Relaxed surfaces of InGa3P4 (P-43m)

Miller indices refer to the conventional cell with roughly a = 5.6 Å. A slab's termination, or an adsorbate's site, needn't be the most stable one. Unless it was free, the lattice is the bulk crystal's, which may come from another functional.

A (110) slab (9 Ga, 3 In and 12 P atoms), relaxed in r2SCAN with the first 8 atoms held:
24
Lattice="5.5668 0 0 0 7.8726 0 0 0 24.2614" pbc="T T F"
P 1.449 3.936 11.106
Ga 2.783 1.968 11.187
Ga 2.783 5.904 11.187
P 1.449 0 11.268
Ga 0 0 13.155
P 4.118 1.888 13.155
In 0 3.936 13.155
P 4.118 5.985 13.155
P 1.459 0 6.96
P 1.231 3.936 7.116
Ga 2.426 2.002 7.682
Ga 2.426 5.871 7.682
In 0.058 0 9.109
P 4.156 2.05 9.244
Ga 0.024 3.936 9.17
P 4.156 5.823 9.244
P 1.471 0 15.051
Ga 2.816 1.961 15.172
P 1.478 3.936 15.214
Ga 2.816 5.912 15.172
Ga 5.193 3.936 16.629
In 5.216 0 16.75
P 3.967 2.083 17.25
P 3.967 5.79 17.25

A (100) slab (9 Ga, 3 In and 12 P atoms), relaxed in r2SCAN:
24
Lattice="5.5668 0 0 0 5.5668 0 0 0 31.0403" pbc="T T F"
Ga 2.783 0 8.263
P 4.212 1.646 8.407
P 1.355 3.92 8.407
In 0 0 9.887
Ga 2.783 2.783 9.992
P 1.429 1.436 11.406
P 4.138 4.131 11.406
Ga 2.783 0 12.736
Ga 0 2.783 12.743
P 4.113 1.451 14.073
P 1.454 4.116 14.073
In 0 0 15.52
Ga 2.783 2.783 15.52
P 1.451 1.454 16.967
P 4.116 4.113 16.967
Ga 2.783 0 18.297
Ga 0 2.783 18.305
P 4.131 1.429 19.635
P 1.436 4.138 19.635
Ga 2.783 2.783 21.048
In 0 0 21.153
P 1.646 1.355 22.633
P 3.92 4.212 22.633
Ga 0 2.783 22.777

A (210) slab (15 Ga, 5 In and 20 P atoms), relaxed in r2SCAN with the first 18 atoms held:
40
Lattice="5.5668 0 0 0 12.4477 0 0 0 28.0324" pbc="T T F"
P 4.118 0.546 11.501
P 1.449 6.821 11.603
In 0 2.49 12.149
Ga 2.783 8.713 12.149
P 1.449 10.606 12.695
P 4.118 4.433 12.797
Ga 2.783 0 13.394
Ga 0 6.224 13.394
P 4.118 8.014 13.991
P 1.449 1.842 14.093
Ga 2.783 3.734 14.639
In 0 9.958 14.639
P 1.449 5.627 15.184
P 4.118 11.902 15.286
Ga 0 1.245 15.883
Ga 2.783 7.469 15.883
P 4.118 3.035 16.48
P 1.449 9.31 16.582
P 3.792 2.086 7.698
In 5.462 0.419 8.052
Ga 5.1 3.647 8.883
P 3.901 5.587 8.858
P 1.572 11.542 9.089
Ga 2.683 1.146 9.687
In 5.198 7.383 9.988
P 1.425 3.142 10.165
P 3.968 9.493 10.216
Ga 2.783 5 10.881
Ga 5.539 11.101 10.905
Ga 2.74 11.331 17.141
In 0.041 4.928 17.209
P 4.136 6.919 17.755
P 1.205 0.563 17.85
Ga 2.39 2.527 17.962
Ga 5.49 8.804 18.339
P 4.264 10.774 19
Ga 2.378 6.255 19.137
P 1.4 4.186 19.266
Ga 2.718 9.383 19.714
P 1.158 7.917 20.283

A (331) slab (24 Ga, 8 In and 32 P atoms), relaxed in r2SCAN with the first 24 atoms held:
64
Lattice="7.8726 0 0 3.9363 17.1579 0 0 0 24.8892" pbc="T T F"
P 7.873 10.911 10.949
P 2.049 2.202 11.001
P 5.824 2.202 11.001
P 3.936 10.874 11.106
Ga 3.936 3.612 11.334
In 7.873 3.612 11.334
Ga 5.904 12.191 11.334
Ga 9.841 12.191 11.334
P 7.873 16.329 12.226
P 2.049 7.62 12.278
P 5.824 7.62 12.278
P 3.936 16.292 12.383
Ga 1.968 0.452 12.611
Ga 5.904 0.452 12.611
Ga 3.936 9.03 12.611
In 7.873 9.03 12.611
P 3.936 4.589 13.503
P 5.824 13.039 13.556
P 9.921 13.039 13.556
P 7.873 4.552 13.66
Ga 1.968 5.87 13.888
Ga 5.904 5.87 13.888
Ga 3.936 14.449 13.888
In 7.873 14.449 13.888
P 1.851 2.936 7.012
P 6.022 2.936 7.012
In 3.936 4.001 7.79
Ga 7.873 3.985 7.87
P 6.017 8.406 8.24
P 9.728 8.406 8.24
P 3.936 17.09 8.261
Ga 1.861 1.262 8.724
Ga 6.011 1.262 8.724
P 3.936 0.072 8.882
In 3.936 9.504 9.018
Ga 7.873 9.439 9.133
P 7.873 5.509 9.658
P 5.99 13.789 9.654
P 9.755 13.789 9.654
P 3.936 5.476 9.823
Ga 1.969 6.804 9.992
Ga 5.903 6.804 9.992
In 3.936 15.288 9.991
Ga 7.873 15.164 10.073
Ga 5.807 11.102 14.745
Ga 9.938 11.102 14.745
P 1.888 1.334 14.83
P 5.984 1.334 14.83
P 3.936 9.76 14.942
P 7.873 9.992 15.104
Ga 7.873 2.708 15.219
In 3.936 2.732 15.287
Ga 5.869 16.424 15.914
Ga 9.876 16.424 15.914
Ga 7.873 7.762 15.953
P 2.066 6.818 16.107
P 5.807 6.818 16.107
P 3.936 15.127 16.191
P 7.873 15.294 16.335
Ga 1.922 4.734 17.158
Ga 5.951 4.734 17.158
In 3.936 8.43 17.444
P 7.873 3.449 17.489
P 3.936 3.653 17.682

A (331) slab (24 Ga, 8 In and 32 P atoms), relaxed in r2SCAN with the first 24 atoms held:
64
Lattice="7.8726 0 0 3.9363 17.1579 0 0 0 24.8892" pbc="T T F"
P 7.873 10.911 10.949
P 2.049 2.202 11.001
P 5.824 2.202 11.001
P 3.936 10.874 11.106
Ga 3.936 3.612 11.334
In 7.873 3.612 11.334
Ga 5.904 12.191 11.334
Ga 9.841 12.191 11.334
P 7.873 16.329 12.226
P 2.049 7.62 12.278
P 5.824 7.62 12.278
P 3.936 16.292 12.383
Ga 1.968 0.452 12.611
Ga 5.904 0.452 12.611
Ga 3.936 9.03 12.611
In 7.873 9.03 12.611
P 3.936 4.589 13.503
P 5.824 13.039 13.556
P 9.921 13.039 13.556
P 7.873 4.552 13.66
Ga 1.968 5.87 13.888
Ga 5.904 5.87 13.888
Ga 3.936 14.449 13.888
In 7.873 14.449 13.888
P 1.853 2.941 7.007
P 6.019 2.941 7.007
In 3.936 4.018 7.779
Ga 7.873 3.981 7.876
P 6.018 8.409 8.239
P 9.727 8.409 8.239
P 3.936 17.155 8.445
Ga 1.915 1.285 8.725
Ga 5.957 1.285 8.725
P 3.936 0.033 8.815
In 3.936 9.506 9.017
Ga 7.873 9.441 9.133
P 7.873 5.51 9.66
P 5.998 13.787 9.656
P 9.747 13.787 9.656
P 3.936 5.479 9.823
Ga 1.969 6.805 9.989
Ga 5.904 6.805 9.989
In 3.936 15.202 10.016
Ga 7.873 15.153 10.071
Ga 5.806 11.101 14.744
Ga 9.939 11.101 14.744
P 1.888 1.336 14.828
P 5.985 1.336 14.828
P 3.936 9.759 14.943
P 7.873 9.992 15.104
Ga 7.873 2.709 15.219
In 3.936 2.735 15.284
Ga 5.873 16.426 15.913
Ga 9.873 16.426 15.913
Ga 7.873 7.763 15.955
P 2.067 6.817 16.107
P 5.806 6.817 16.107
P 3.936 15.133 16.188
P 7.873 15.294 16.337
Ga 1.923 4.734 17.157
Ga 5.95 4.734 17.157
In 3.936 8.428 17.441
P 7.873 3.449 17.489
P 3.936 3.651 17.681

A (310) slab (36 Ga, 12 In and 48 P atoms), relaxed in r2SCAN:
96
Lattice="11.1335 0 0 0 17.6036 0 0 0 24.9743" pbc="T T F"
P 4.818 16.846 7.27
P 4.741 8.155 7.452
P 1.547 15.063 7.809
P 6.594 15.582 7.798
Ga 2.22 4.287 7.87
P 1.265 6.348 7.94
P 6.36 6.666 7.942
Ga 2.246 12.895 7.902
In 5.244 1.425 8.345
In 0.442 2.388 8.315
Ga 0.503 11.245 8.54
Ga 5.281 10.089 8.55
P 9.51 3.672 8.788
P 9.594 12.241 8.778
P 4.244 12.151 8.922
Ga 3.039 16.482 8.942
P 4.185 3.609 8.961
Ga 2.895 7.706 8.965
Ga 7.87 7.742 9.293
Ga 7.905 16.673 9.351
Ga 11.039 5.307 9.641
In 11.087 14.152 9.598
In 5.705 14.11 9.73
P 1.592 0.705 9.813
Ga 5.563 5.389 9.824
P 1.641 9.635 9.81
P 7.126 9.828 9.897
P 7.011 1.045 10.073
P 9.639 6.996 10.608
Ga 2.824 2.589 10.727
Ga 8.487 2.8 10.69
Ga 8.521 11.561 10.741
P 9.672 15.943 10.692
P 4.093 6.919 10.841
Ga 2.885 11.426 10.818
P 4.217 15.826 10.873
P 1.43 4.431 11.416
P 7.012 4.515 11.5
Ga 0.083 17.591 11.536
In 0.051 8.773 11.576
P 1.447 13.199 11.555
In 5.586 8.774 11.692
P 7.059 13.199 11.67
Ga 5.6 17.58 11.722
P 9.763 1.682 12.366
Ga 8.305 6.243 12.449
P 4.173 1.706 12.462
Ga 2.739 6.08 12.526
P 9.74 10.617 12.513
Ga 2.794 14.918 12.492
Ga 8.361 15.008 12.482
P 4.196 10.641 12.608
In 0.02 3.549 13.282
Ga 0.033 12.346 13.252
P 1.492 16.727 13.305
In 5.618 3.55 13.399
Ga 5.65 12.335 13.439
P 7.014 16.727 13.419
P 1.446 7.807 13.475
P 6.997 7.892 13.558
P 9.66 5.404 14.133
P 9.784 14.1 14.101
Ga 2.954 0.762 14.233
Ga 8.452 0.897 14.156
Ga 8.391 9.733 14.247
Ga 2.92 9.523 14.284
P 4.105 13.984 14.282
P 4.072 5.327 14.367
P 1.444 11.278 14.901
P 1.559 2.494 15.078
Ga 11.129 6.934 15.15
P 7.208 2.687 15.165
P 7.159 11.617 15.161
In 0.139 15.816 15.245
Ga 5.472 7.016 15.333
In 5.52 15.774 15.376
Ga 2.338 13.253 15.624
Ga 2.304 4.58 15.681
Ga 8.462 4.617 16.009
P 9.752 8.713 16.013
Ga 8.606 13.445 16.033
P 9.811 0.172 16.053
P 4.027 0.082 16.196
P 3.943 8.651 16.186
Ga 6.07 1.077 16.434
Ga 10.847 2.234 16.424
In 10.811 10.897 16.629
In 6.009 9.935 16.659
P 0.794 5.657 17.032
P 6.831 5.974 17.034
Ga 7.787 8.035 17.104
Ga 7.813 17.031 17.073
P 1.028 14.345 17.176
P 7.113 14.864 17.165
P 10.308 4.167 17.523
P 10.384 13.08 17.704

A (110) slab (18 Ga, 6 In and 24 P atoms), relaxed in r2SCAN:
48
Lattice="7.8726 0 0 0 11.1335 0 0 0 26.3101" pbc="T T F"
P 0 9.626 6.965
P 3.936 9.885 7.112
Ga 2.01 8.755 7.682
Ga 5.863 8.755 7.682
In 0 0.108 9.028
P 2.068 1.524 9.017
P 5.805 1.524 9.017
Ga 3.936 0.111 9.138
P 2.056 6.948 9.22
P 5.816 6.948 9.22
In 0 5.62 9.589
Ga 3.936 5.703 9.712
P 3.936 9.625 11.031
Ga 1.953 2.551 11.072
Ga 5.92 2.551 11.072
P 3.936 3.931 11.146
P 0 9.675 11.15
P 0 3.922 11.345
Ga 1.954 8.338 11.278
Ga 5.919 8.338 11.278
P 1.886 1.345 13.144
P 5.986 1.345 13.144
Ga 0 11.028 13.097
In 3.936 11.017 13.116
Ga 0 5.461 13.213
In 3.936 5.45 13.195
P 1.886 6.912 13.166
P 5.986 6.912 13.166
Ga 1.954 2.771 15.032
Ga 5.919 2.771 15.032
P 0 9.488 14.966
P 0 4.108 15.16
Ga 1.953 8.118 15.238
Ga 5.92 8.118 15.238
P 3.936 9.497 15.165
P 3.936 4.058 15.279
Ga 3.936 0.136 16.598
In 0 0.054 16.721
P 2.056 1.381 17.09
P 5.816 1.381 17.09
Ga 3.936 5.678 17.172
In 0 5.674 17.282
P 2.068 7.091 17.293
P 5.805 7.091 17.293
Ga 2.01 3.189 18.629
Ga 5.863 3.189 18.629
P 3.936 4.318 19.198
P 0 4.059 19.345
